Relaxed structures: P4/nmm ZrSiS(001) on P4/nmm ZrSiSe(001)

1 cell of ZrSiS(001) on 1 of ZrSiSe(001), with [010] along [100]; the film is strained by +1.8% and +1.8% in the plane and −1.1% along its normal. The learned potential PET-MAD placed the film on the substrate, for up to three pairs of terminations. DFT then relaxed up to 6 Å on each side of the interface, with the rest of the substrate held and the rest of the film rigid, and the same atoms of each slab alone.

The interface (4 S, 4 Se, 8 Si and 8 Zr atoms), relaxed in r2SCAN+rVV10:
24
Lattice="3.6095 0 0 0 3.6095 0 0 0 44.8" pbc="T T F"
Se 1.802 0.002 6.88
Zr 3.607 1.806 8.01
Si 3.607 0.001 10.154
Si 1.801 1.804 10.154
Zr 1.805 0 12.306
Se 0 1.805 13.34
Se 1.805 0 15.504
Zr 0 1.805 16.538
Si 1.804 1.804 18.684
Si 0 3.609 18.684
Zr 1.804 3.608 20.839
Se 3.609 1.803 21.823
S 1.803 3.606 23.86
Zr 3.607 1.801 24.74
Si 1.802 1.8 26.904
Si 3.607 3.605 26.904
Zr 1.802 3.605 29.076
S 3.607 1.8 29.936
S 1.802 3.604 31.899
Zr 3.607 1.799 32.759
Si 1.8 1.802 34.906
Si 3.604 3.604 34.904
Zr 1.801 3.608 37.053
S 3.607 1.803 37.973

The slab of P4/nmm ZrSiSe(001) alone (4 Se, 4 Si and 4 Zr atoms), relaxed in r2SCAN+rVV10:
12
Lattice="3.6095 0 0 0 3.6095 0 0 0 28.8" pbc="T T F"
Se 1.802 0.002 6.857
Zr 3.607 1.806 7.986
Si 3.607 0.001 10.131
Si 1.801 1.804 10.131
Zr 1.805 0 12.283
Se 0 1.805 13.317
Se 1.805 0 15.48
Zr 0 1.805 16.514
Si 0 0 18.667
Si 1.805 1.805 18.667
Zr 1.805 0 20.817
Se 3.609 1.805 21.931

The strained slab of P4/nmm ZrSiS(001) alone (4 S, 4 Si and 4 Zr atoms), relaxed in r2SCAN+rVV10:
12
Lattice="3.6095 0 0 0 3.6095 0 0 0 28" pbc="T T F"
S 1.806 3.604 6.938
Zr 0.001 1.8 7.862
Si 1.803 1.797 10.014
Si 3.607 3.604 10.013
Zr 1.803 3.602 12.164
S 3.608 1.797 13.024
S 1.803 3.601 14.987
Zr 3.608 1.796 15.847
Si 1.801 1.8 17.994
Si 3.604 3.601 17.992
Zr 1.802 3.605 20.141
S 3.607 1.8 21.062
